Relaxed surfaces of SiC (P63)

Miller indices refer to the conventional cell with roughly a = 8.2 Å, c = 5.2 Å. A slab's termination, or an adsorbate's site, needn't be the most stable one. Unless it was free, the lattice is the bulk crystal's, which may come from another functional.

A (0001) slab (28 C and 28 Si atoms), relaxed in r2SCAN with the first 28 atoms held:
56
Lattice="8.1541 0 0 -4.0771 7.0617 0 0 0 22.307" pbc="T T F"
Si 0.561 1.639 9.459
Si -2.938 5.756 9.459
Si 2.377 6.728 9.459
C 4.077 2.354 9.557
C 1.18 3.422 9.567
C -1.703 4.329 9.567
C 0.524 6.372 9.567
C 1.706 0.334 10.15
Si 3.555 0.681 10.249
C 7.012 1.31 10.15
Si 5.787 2.738 10.249
Si 2.89 3.643 10.249
Si 0 4.708 10.245
C 3.514 5.417 10.15
Si 1.7 0.333 12.058
Si 7.015 1.306 12.058
Si 3.516 5.423 12.058
C 3.553 0.689 12.165
C 5.78 2.733 12.165
C 2.897 3.64 12.165
C 0 4.708 12.156
C 0.563 1.645 12.749
C -2.934 5.752 12.749
C 2.371 6.727 12.749
Si 4.077 2.354 12.844
Si 1.187 3.419 12.848
Si -1.71 4.324 12.848
Si 0.522 6.38 12.848
C 0 4.708 7.041
Si 1.797 0.354 7.123
C 3.486 0.683 7.118
Si 6.949 1.38 7.123
C 5.819 2.678 7.118
C 2.926 3.701 7.118
Si 3.485 5.328 7.123
C 0.569 1.66 7.502
C -2.924 5.739 7.502
C 2.355 6.724 7.502
Si 4.077 2.354 7.564
Si 1.185 3.476 7.579
Si -1.66 4.297 7.579
Si 0.474 6.35 7.579
Si 0.555 1.612 14.702
Si -2.958 5.775 14.702
Si 2.404 6.736 14.702
C 4.077 2.354 14.835
C 1.188 3.398 14.844
C -1.728 4.334 14.844
C 0.54 6.391 14.844
Si 3.413 0.661 15.16
Si 5.876 2.625 15.16
Si 2.943 3.776 15.16
Si 0 4.708 15.22
C 1.734 0.341 15.261
C 6.991 1.331 15.261
C 3.506 5.389 15.261

A (12-30) slab (56 C and 56 Si atoms), relaxed in r2SCAN:
112
Lattice="5.1978 0 0 0 21.5738 0 0 0 22.6874" pbc="T T F"
C 1 20.004 6.927
C 1.617 1.553 6.957
C 0.992 4.683 6.97
C 0.963 7.697 7.043
C 0.959 10.769 7.015
C 1.598 13.895 6.988
C 1.599 16.908 6.998
Si 3.335 1.547 7.127
Si 4.449 4.705 7.114
Si 4.466 19.965 7.11
Si 4.443 7.714 7.209
Si 4.446 10.761 7.194
Si 3.321 13.921 7.164
Si 3.321 16.871 7.186
Si 0.937 0.067 7.734
Si 0.936 3.034 7.746
Si 1.67 6.168 7.734
Si 1.664 9.239 7.659
C 3.565 9.237 7.653
Si 0.898 15.4 7.662
C 4.223 15.394 7.7
C 4.185 0.075 7.781
C 4.183 3.018 7.786
C 3.58 6.185 7.767
C 3.593 12.232 7.821
Si 1.645 12.253 7.786
Si 1.66 18.566 7.758
C 3.602 18.56 7.832
C 1.573 0.025 9.538
Si 3.474 0.043 9.55
Si 3.477 3.031 9.558
C 1.576 3.051 9.55
C 1.041 6.121 9.553
Si 4.333 6.106 9.57
Si 3.485 9.247 9.619
C 1.624 9.253 9.602
C 1.023 12.386 9.56
Si 4.316 12.373 9.563
C 0.993 15.404 9.622
C 1.004 18.488 9.569
Si 4.306 18.495 9.601
Si 4.326 15.412 9.654
Si 0.887 1.536 10.393
C 4.184 1.535 10.413
Si 1.686 13.88 10.442
C 3.6 13.872 10.438
Si 1.681 16.943 10.377
C 3.597 16.951 10.382
Si 1.695 4.677 10.482
C 3.618 4.667 10.485
Si 0.934 7.76 10.468
C 4.215 7.753 10.46
Si 0.93 10.741 10.476
C 4.213 10.737 10.468
Si 1.681 19.975 10.478
C 3.603 19.98 10.48
C 1.001 4.62 12.25
Si 4.285 4.612 12.246
C 1.614 7.755 12.219
Si 3.528 7.75 12.211
C 1.616 10.739 12.228
Si 3.533 10.732 12.22
C 1.019 13.825 12.203
Si 4.294 13.815 12.205
C 1.004 20.086 12.207
Si 4.28 20.09 12.209
C 0.998 1.541 12.305
Si 4.28 1.549 12.311
C 1.585 16.957 12.274
Si 3.486 16.956 12.294
Si 1.727 3.08 13.034
C 3.602 0.003 13.118
C 3.592 3.088 13.066
Si 1.717 6.119 13.125
C 3.622 6.106 13.127
Si 0.886 9.244 13.069
C 4.223 9.239 13.086
Si 1.734 12.385 13.117
C 3.639 12.371 13.134
C 4.174 15.441 13.137
Si 0.879 15.461 13.129
Si 0.875 18.449 13.137
C 4.172 18.467 13.149
Si 1.707 21.57 13.087
Si 4.244 6.238 14.902
C 0.995 6.26 14.867
C 0.981 12.307 14.921
C 1.584 15.474 14.902
Si 3.535 15.458 14.942
C 1.586 18.417 14.907
C 1.003 21.506 14.856
Si 4.259 21.5 14.929
C 1.624 3.098 14.988
Si 3.497 3.091 15.025
C 0.966 9.255 15.035
Si 4.263 9.253 15.028
Si 4.269 12.324 14.953
Si 3.536 18.424 14.953
Si 0.722 1.621 15.502
Si 0.722 4.571 15.524
Si 1.847 7.731 15.493
Si 1.844 10.777 15.479
C 3.562 10.795 15.644
Si 1.851 13.787 15.573
Si 0.736 16.945 15.56
Si 1.867 20.101 15.577
C 4.198 1.583 15.69
C 4.197 4.597 15.7
C 3.558 7.723 15.672
C 3.591 13.809 15.718
C 4.216 16.939 15.731
C 3.599 20.061 15.76

A (10-10) slab (28 C and 28 Si atoms), relaxed in r2SCAN with the first 20 atoms held:
56
Lattice="5.1978 0 0 0 8.1541 0 0 0 27.134" pbc="T T F"
Si 1.693 1.71 11.242
C 3.609 1.703 11.237
C 1.01 5.257 11.927
Si 4.292 5.264 11.923
Si 1.693 6.967 12.147
C 3.609 6.974 12.144
C 1.01 2.374 12.834
Si 4.292 2.367 12.828
Si 1.689 4.077 13.212
C 3.6 4.077 13.212
C 1.594 7.591 13.922
Si 3.502 7.593 13.927
Si 0.903 1.139 14.26
C 4.193 1.143 14.256
C 1.01 4.601 14.877
Si 4.292 4.6 14.885
C 4.193 6.448 15.232
Si 0.903 6.454 15.233
C 1.594 1.706 15.901
Si 3.502 1.7 15.9
C 1.651 3.569 6.855
Si 3.388 3.676 7.039
C 4.252 5.234 7.208
Si 0.797 5.059 7.347
C 0.989 0.554 7.879
Si 4.447 0.586 8.069
Si 0.942 2.374 8.075
C 4.185 2.402 8.103
C 1.597 5.81 8.829
Si 3.511 5.797 8.803
C 3.591 7.632 9.211
Si 1.684 7.654 9.154
C 1.582 2.925 9.8
Si 3.486 2.956 9.808
Si 0.898 4.632 10.142
C 4.186 4.655 10.149
Si 4.304 0.001 10.884
C 1.009 8.149 10.87
Si 1.701 3.557 16.228
C 3.609 3.556 16.235
C 1.592 7.008 16.884
Si 3.487 7.016 16.868
Si 0.865 0.555 17.199
C 4.193 0.56 17.22
Si 4.255 4.046 17.935
C 0.969 4.068 17.913
C 3.575 5.733 18.3
Si 1.665 5.762 18.334
Si 1.804 2.814 18.972
C 0.939 1.224 19.073
Si 4.232 1.211 19.058
C 3.528 2.869 19.123
Si 4.362 6.629 19.678
C 0.899 6.469 19.839
Si 1.767 8.016 19.975
C 3.497 8.104 20.168

A (11-20) slab (42 C and 42 Si atoms), relaxed in r2SCAN with the first 32 atoms held:
84
Lattice="5.1978 0 0 0 14.1234 0 0 0 25.9538" pbc="T T F"
C 1.594 0.334 10.937
Si 3.502 0.333 10.943
Si 1.693 9.799 10.933
C 3.609 9.794 10.94
C 1.01 3.422 11.463
Si 4.292 3.419 11.455
Si 0.903 12.818 11.504
C 4.193 12.813 11.5
Si 0.903 1.639 12.082
C 4.193 1.645 12.08
C 1.01 6.372 12.119
Si 4.292 6.38 12.12
Si 1.689 4.708 12.643
C 3.6 4.708 12.643
C 1.001 9.416 12.643
Si 4.288 9.416 12.643
Si 1.693 7.743 13.165
C 3.609 7.751 13.166
C 1.594 12.479 13.206
Si 3.502 12.484 13.204
C 1.594 1.31 13.785
Si 3.502 1.306 13.782
Si 1.693 10.704 13.83
C 3.609 10.701 13.822
C 1.01 4.329 14.346
Si 0.903 13.79 14.343
C 4.193 13.789 14.349
Si 4.292 4.324 14.353
Si 1.693 2.738 15.01
C 3.609 2.733 15.017
C 1.594 7.396 15.014
Si 3.502 7.395 15.02
C 1.639 7.336 6.86
Si 3.375 7.254 7.055
C 4.241 5.735 7.435
C 0.981 10.459 7.47
Si 0.786 5.928 7.55
Si 4.435 10.45 7.614
Si 0.934 8.686 7.91
C 4.174 8.66 7.938
C 0.949 13.413 8.126
Si 4.428 13.399 8.283
Si 1.657 11.776 8.509
C 3.57 11.785 8.541
C 0.94 2.322 8.68
Si 4.42 2.285 8.857
Si 1.644 0.689 9.033
C 3.552 0.69 9.015
C 1.586 5.384 9.119
Si 3.499 5.388 9.088
Si 1.657 3.613 9.727
C 3.567 3.623 9.74
Si 3.481 8.343 9.703
C 1.578 8.375 9.693
Si 0.893 6.73 10.261
C 4.18 6.704 10.271
C 1.026 11.388 10.283
Si 4.322 11.374 10.298
C 1.01 10.495 15.534
Si 4.288 10.483 15.528
C 4.177 5.747 15.581
Si 0.878 5.765 15.571
Si 0.882 8.707 16.151
C 4.173 8.722 16.177
C 0.981 13.43 16.215
Si 4.268 13.46 16.226
Si 1.673 11.784 16.747
C 3.584 11.789 16.731
C 0.965 2.324 16.76
Si 4.249 2.338 16.785
Si 1.828 0.704 16.99
C 3.549 0.696 17.17
C 1.581 5.449 17.317
Si 3.531 5.431 17.357
Si 1.841 3.665 17.67
C 3.581 3.66 17.815
C 1.588 8.344 17.898
Si 3.519 8.351 17.953
Si 0.736 6.773 18.243
Si 4.387 11.154 18.291
C 4.215 6.743 18.415
C 0.916 11.383 18.39
Si 1.8 9.924 18.839
C 3.533 9.833 19.08
